Relaxed structures from a DFT study of AlH3(N(CH3)3) adsorbed on Mo(110) precovered with 5.3 Br per nm²

They can include metastable forms and reference structures, such as a clean host or a free molecule. Learned potentials proposed many of the starting structures, and made any amorphous part.

A slab (AlBr6C3H12Mo64N), relaxed in rev-vdW-DF2 with the first 32 atoms held:
87
Lattice="10.9074 0 0 -3.6358 10.2836 0 0 0 25" pbc="T T F"
Mo 0 0 6
Mo 2.727 0 6
Mo 5.454 0 6
Mo 8.181 0 6
Mo -0.909 2.571 6
Mo 1.818 2.571 6
Mo 4.545 2.571 6
Mo 7.272 2.571 6
Mo -1.818 5.142 6
Mo 0.909 5.142 6
Mo 3.636 5.142 6
Mo 6.363 5.142 6
Mo -2.727 7.713 6
Mo 0 7.713 6
Mo 2.727 7.713 6
Mo 5.454 7.713 6
Mo 0.909 1.285 8.226
Mo 3.636 1.285 8.226
Mo 6.363 1.285 8.226
Mo 9.089 1.285 8.226
Mo 0 3.856 8.226
Mo 2.727 3.856 8.226
Mo 5.454 3.856 8.226
Mo 8.181 3.856 8.226
Mo -0.909 6.427 8.226
Mo 1.818 6.427 8.226
Mo 4.545 6.427 8.226
Mo 7.272 6.427 8.226
Mo -1.818 8.998 8.226
Mo 0.909 8.998 8.226
Mo 3.636 8.998 8.226
Mo 6.363 8.998 8.226
Mo 10.9 0.005 10.435
Mo 1.836 2.576 10.431
Mo 7.267 2.574 10.438
Mo 5.455 7.694 10.432
Mo 5.455 0.002 10.458
Mo -0.895 2.581 10.466
Mo 4.547 2.575 10.474
Mo 0.91 5.135 10.47
Mo 3.647 5.134 10.529
Mo 6.36 5.138 10.473
Mo 9.088 5.14 10.458
Mo -2.713 7.723 10.452
Mo -0.012 7.721 10.453
Mo 2.733 7.714 10.47
Mo -0.913 10.266 10.451
Mo 4.54 10.267 10.466
Mo 1.767 6.464 12.544
Mo 0.947 1.29 12.636
Mo 3.639 1.301 12.571
Mo 9.01 1.344 12.616
Mo 0.09 3.816 12.606
Mo 7.258 6.419 12.571
Mo 3.704 8.927 12.605
Mo -1.849 9.019 12.596
Mo 6.37 8.961 12.638
Mo 6.359 1.249 12.658
Mo 5.574 3.771 12.683
Mo 2.687 3.882 12.749
Mo 8.214 3.872 12.659
Mo -0.94 6.416 12.685
Mo 4.507 6.456 12.748
Mo 0.908 9.031 12.687
H 0.987 1.327 14.496
H 8.99 1.365 14.477
H 6.327 8.919 14.498
Al 10.438 0.334 14.602
Br 4.014 2.626 14.797
Br -1.154 4.559 14.798
Br 6.133 5.627 14.798
Br -0.687 8.198 14.785
Br 2.583 9.849 14.795
Br 2.668 5.823 14.858
N 10.452 0.315 16.623
H 0.745 2.061 16.75
H 7.727 8.686 16.702
H 5.318 9.099 16.713
H -2.043 10.065 16.735
H 8.344 0.493 16.76
H 9.892 2.354 16.773
C -0.217 1.692 17.131
C -3.011 9.696 17.098
C 5.501 10.105 17.113
H -0.204 1.684 18.234
H -3.008 9.668 18.201
H 5.504 10.076 18.215

A slab (AlBr6C3H12Mo64N), relaxed in rev-vdW-DF2 with the first 32 atoms held:
87
Lattice="10.9074 0 0 -3.6358 10.2836 0 0 0 25" pbc="T T F"
Mo 0 0 6
Mo 2.727 0 6
Mo 5.454 0 6
Mo 8.181 0 6
Mo -0.909 2.571 6
Mo 1.818 2.571 6
Mo 4.545 2.571 6
Mo 7.272 2.571 6
Mo -1.818 5.142 6
Mo 0.909 5.142 6
Mo 3.636 5.142 6
Mo 6.363 5.142 6
Mo -2.727 7.713 6
Mo 0 7.713 6
Mo 2.727 7.713 6
Mo 5.454 7.713 6
Mo 0.909 1.285 8.226
Mo 3.636 1.285 8.226
Mo 6.363 1.285 8.226
Mo 9.089 1.285 8.226
Mo 0 3.856 8.226
Mo 2.727 3.856 8.226
Mo 5.454 3.856 8.226
Mo 8.181 3.856 8.226
Mo -0.909 6.427 8.226
Mo 1.818 6.427 8.226
Mo 4.545 6.427 8.226
Mo 7.272 6.427 8.226
Mo -1.818 8.998 8.226
Mo 0.909 8.998 8.226
Mo 3.636 8.998 8.226
Mo 6.363 8.998 8.226
Mo -0.903 2.578 10.445
Mo 4.537 2.572 10.432
Mo 3.647 5.143 10.44
Mo 9.09 5.137 10.445
Mo 6.367 5.153 10.44
Mo -0.905 10.274 10.424
Mo 8.181 0.001 10.481
Mo 10.898 0 10.486
Mo 7.267 2.549 10.464
Mo 1.816 2.55 10.461
Mo 0.913 5.169 10.463
Mo -2.721 7.71 10.48
Mo -0.002 7.723 10.469
Mo 2.732 7.713 10.489
Mo 5.434 7.713 10.453
Mo 1.831 10.281 10.477
Mo 0.954 1.274 12.6
Mo 6.319 1.32 12.616
Mo -0.011 3.83 12.613
Mo 2.667 3.911 12.62
Mo 5.467 3.86 12.627
Mo 8.196 3.877 12.586
Mo 1.833 6.402 12.626
Mo 4.586 6.421 12.641
Mo 7.213 6.453 12.59
Mo -1.838 9.009 12.642
Mo 0.841 8.979 12.624
Mo 6.384 9.01 12.634
Mo 3.643 1.226 12.651
Mo 9.086 1.346 12.696
Mo -0.905 6.372 12.703
Mo 3.682 8.981 12.702
H 3.625 1.175 14.509
H 2.628 3.936 14.475
H 5.5 3.934 14.485
Al 4.074 2.893 14.608
Br 7.51 0.588 14.793
Br -0.181 2.31 14.782
Br 8.347 5.417 14.757
Br 0.563 7.382 14.775
Br -3.156 9.022 14.946
Br 4.136 7.367 14.994
N 4.066 2.903 16.623
H 2.666 1.308 16.725
H 1.95 2.943 16.739
H 5.146 4.728 16.735
H 3.372 4.907 16.7
H 5.102 1.059 16.77
H 6.145 2.511 16.766
C 5.2 2.09 17.134
C 2.781 2.33 17.11
C 4.199 4.307 17.1
H 5.196 2.096 18.237
H 2.775 2.32 18.212
H 4.18 4.327 18.202

A slab (AlBr6C3H12Mo64N), relaxed in rev-vdW-DF2 with the first 32 atoms held:
87
Lattice="10.9074 0 0 -3.6358 10.2836 0 0 0 27.5" pbc="T T F"
Mo 0 0 6
Mo 2.727 0 6
Mo 5.454 0 6
Mo 8.181 0 6
Mo -0.909 2.571 6
Mo 1.818 2.571 6
Mo 4.545 2.571 6
Mo 7.272 2.571 6
Mo -1.818 5.142 6
Mo 0.909 5.142 6
Mo 3.636 5.142 6
Mo 6.363 5.142 6
Mo -2.727 7.713 6
Mo 0 7.713 6
Mo 2.727 7.713 6
Mo 5.454 7.713 6
Mo 0.909 1.285 8.226
Mo 3.636 1.285 8.226
Mo 6.363 1.285 8.226
Mo 9.089 1.285 8.226
Mo 0 3.856 8.226
Mo 2.727 3.856 8.226
Mo 5.454 3.856 8.226
Mo 8.181 3.856 8.226
Mo -0.909 6.427 8.226
Mo 1.818 6.427 8.226
Mo 4.545 6.427 8.226
Mo 7.272 6.427 8.226
Mo -1.818 8.998 8.226
Mo 0.909 8.998 8.226
Mo 3.636 8.998 8.226
Mo 6.363 8.998 8.226
Mo 0.9 5.124 10.446
Mo 6.36 5.123 10.447
Mo 0.003 7.731 10.445
Mo 5.463 7.73 10.444
Mo 2.735 0.002 10.477
Mo 8.189 0.01 10.46
Mo 1.809 2.561 10.462
Mo 4.55 2.572 10.452
Mo 7.263 2.568 10.476
Mo 9.984 2.577 10.488
Mo 3.631 5.142 10.463
Mo 9.081 5.146 10.474
Mo -2.72 7.708 10.472
Mo 2.732 7.713 10.462
Mo -3.622 10.279 10.486
Mo 1.814 10.282 10.453
Mo 3.71 1.25 12.621
Mo 6.295 1.325 12.626
Mo 5.496 3.841 12.64
Mo 2.691 3.937 12.617
Mo -0.896 6.424 12.611
Mo 4.563 6.381 12.593
Mo 7.258 6.437 12.611
Mo 1.798 6.471 12.596
Mo 3.671 8.92 12.616
Mo 0.871 9.013 12.639
Mo 9.177 1.212 12.659
Mo 0.824 1.357 12.657
Mo 0.109 3.814 12.66
Mo 8.111 3.936 12.699
Mo -1.748 8.916 12.696
Mo 6.251 9.041 12.657
Br 2.243 0.607 14.745
Br 4.201 4.731 14.748
Br -1.104 4.864 14.74
Br 2.163 8.115 14.745
Br 7.776 1.918 14.764
Br 7.427 8.004 14.759
H 0.519 2.905 16.424
H 2.821 3.052 17.107
H 1.47 5.441 17.134
H 0.28 1.358 17.302
C 0.242 2.458 17.388
H -0.777 2.77 17.65
H 2.672 1.48 17.964
C 2.57 2.574 18.063
N 1.18 2.932 18.435
Al 1.039 4.983 18.624
H 3.255 2.94 18.838
H -0.52 5.139 18.99
H 0.905 1.207 19.66
C 0.834 2.306 19.734
H 2.109 5.235 19.798
H -0.19 2.589 20.009
H 1.525 2.669 20.504

A slab (Br6Mo64), relaxed in rev-vdW-DF2 with the first 32 atoms held:
70
Lattice="10.9074 0 0 -3.6358 10.2836 0 0 0 25" pbc="T T F"
Mo 0 0 6
Mo 2.727 0 6
Mo 5.454 0 6
Mo 8.181 0 6
Mo -0.909 2.571 6
Mo 1.818 2.571 6
Mo 4.545 2.571 6
Mo 7.272 2.571 6
Mo -1.818 5.142 6
Mo 0.909 5.142 6
Mo 3.636 5.142 6
Mo 6.363 5.142 6
Mo -2.727 7.713 6
Mo 0 7.713 6
Mo 2.727 7.713 6
Mo 5.454 7.713 6
Mo 0.909 1.285 8.226
Mo 3.636 1.285 8.226
Mo 6.363 1.285 8.226
Mo 9.089 1.285 8.226
Mo 0 3.856 8.226
Mo 2.727 3.856 8.226
Mo 5.454 3.856 8.226
Mo 8.181 3.856 8.226
Mo -0.909 6.427 8.226
Mo 1.818 6.427 8.226
Mo 4.545 6.427 8.226
Mo 7.272 6.427 8.226
Mo -1.818 8.998 8.226
Mo 0.909 8.998 8.226
Mo 3.636 8.998 8.226
Mo 6.363 8.998 8.226
Mo 1.824 2.555 10.438
Mo 7.252 2.585 10.44
Mo -2.696 7.716 10.441
Mo -0.014 7.723 10.444
Mo 5.471 7.712 10.439
Mo -3.631 10.28 10.439
Mo -0.902 10.254 10.441
Mo 5.455 0.003 10.466
Mo 8.171 0.011 10.468
Mo 4.543 2.574 10.471
Mo 9.985 2.577 10.468
Mo 0.907 5.133 10.475
Mo 3.653 5.13 10.539
Mo 6.359 5.142 10.471
Mo 9.087 5.14 10.466
Mo 2.734 7.718 10.475
Mo 1.733 6.488 12.543
Mo 0.904 1.28 12.586
Mo 3.595 1.305 12.552
Mo 9.09 1.285 12.572
Mo 0.11 3.773 12.616
Mo 7.24 6.459 12.552
Mo 3.751 8.923 12.616
Mo -1.875 9.039 12.584
Mo 6.366 9.005 12.586
Mo 6.392 1.26 12.65
Mo 5.592 3.759 12.702
Mo 8.214 3.838 12.65
Mo -0.929 6.412 12.707
Mo 0.917 9.022 12.707
Mo 2.686 3.884 12.769
Mo 4.505 6.457 12.769
Br 4.059 2.625 14.755
Br -1.144 4.551 14.761
Br 6.149 5.583 14.756
Br 2.706 5.799 14.803
Br -0.741 8.237 14.762
Br 2.599 9.845 14.761
